Relaxed structures: VTe2H

One point defect at a time was put into VTe2H: H vacancy; V vacancy. The perfect cell has 28 atoms. Its lattice was held, and the atoms relaxed.

A neutral H vacancy in VTe2H (R3m), 28-atom cell, spin-polarized, relaxed in r2SCAN+D3(BJ):
{"group": "R3", "cell": {"a": 9.095, "c": 21.738}, "sites": [["H", "9b", 0.0406, 0.2332, 0.905], ["H", "9b", 0.1504, 0.7149, 0.2383], ["Te", "3a", 0, 0, 0.8193], ["Te", "3a", 0, 0, 0.9905], ["Te", "9b", 0.0534, 0.238, 0.4846], ["Te", "9b", 0.0536, 0.2381, 0.6583], ["Te", "9b", 0.1466, 0.7138, 0.8229], ["Te", "9b", 0.1469, 0.7142, 0.9866], ["V", "3a", 0, 0, 0.5714], ["V", "9b", 0.0519, 0.2568, 0.238], ["V", "9b", 0.1446, 0.7149, 0.5714]]}

A neutral H vacancy in VTe2H (R3m), 28-atom cell, spin-polarized, relaxed in rVV10:
{"group": "R3", "cell": {"a": 9.263, "c": 21.949}, "sites": [["H", "9b", 0.0483, 0.8184, 0.8569], ["H", "9b", 0.14, 0.4338, 0.1902], ["Te", "3a", 0, 0, 0.4372], ["Te", "3a", 0, 0, 0.61], ["Te", "9b", 0.0471, 0.8136, 0.2727], ["Te", "9b", 0.0476, 0.8138, 0.1083], ["Te", "9b", 0.1489, 0.4286, 0.6116], ["Te", "9b", 0.149, 0.4284, 0.4359], ["V", "3a", 0, 0, 0.8572], ["V", "9b", 0.0488, 0.8117, 0.5239], ["V", "9b", 0.1271, 0.4079, 0.8572]]}

A neutral V vacancy in VTe2H (R3m), 28-atom cell, spin-polarized, relaxed in r2SCAN+D3(BJ):
{"group": "R3", "cell": {"a": 9.095, "c": 21.738}, "sites": [["H", "3a", 0, 0, 0.2383], ["H", "9b", 0.0353, 0.2137, 0.905], ["H", "9b", 0.0983, 0.7118, 0.2385], ["Te", "3a", 0, 0, 0.8161], ["Te", "3a", 0, 0, 0.9934], ["Te", "9b", 0.0392, 0.2286, 0.6536], ["Te", "9b", 0.0417, 0.229, 0.4893], ["Te", "9b", 0.1566, 0.7356, 0.8171], ["Te", "9b", 0.1574, 0.7361, 0.9926], ["V", "9b", 0.0614, 0.2314, 0.2379], ["V", "9b", 0.1435, 0.7039, 0.5714]]}

A neutral V vacancy in VTe2H (R3m), 28-atom cell, spin-polarized, relaxed in rVV10 (doubtful):
{"group": "R3", "cell": {"a": 9.263, "c": 21.949}, "sites": [["H", "3a", 0, 0, 0.1906], ["H", "9b", 0.0477, 0.6172, 0.5234], ["H", "9b", 0.1594, 0.4571, 0.1901], ["Te", "3a", 0, 0, 0.4332], ["Te", "3a", 0, 0, 0.6142], ["Te", "9b", 0.0669, 0.8216, 0.2789], ["Te", "9b", 0.0672, 0.8228, 0.1018], ["Te", "9b", 0.1438, 0.4367, 0.4426], ["Te", "9b", 0.1455, 0.4364, 0.605], ["V", "9b", 0.0369, 0.811, 0.5237], ["V", "9b", 0.1634, 0.4369, 0.8576]]}
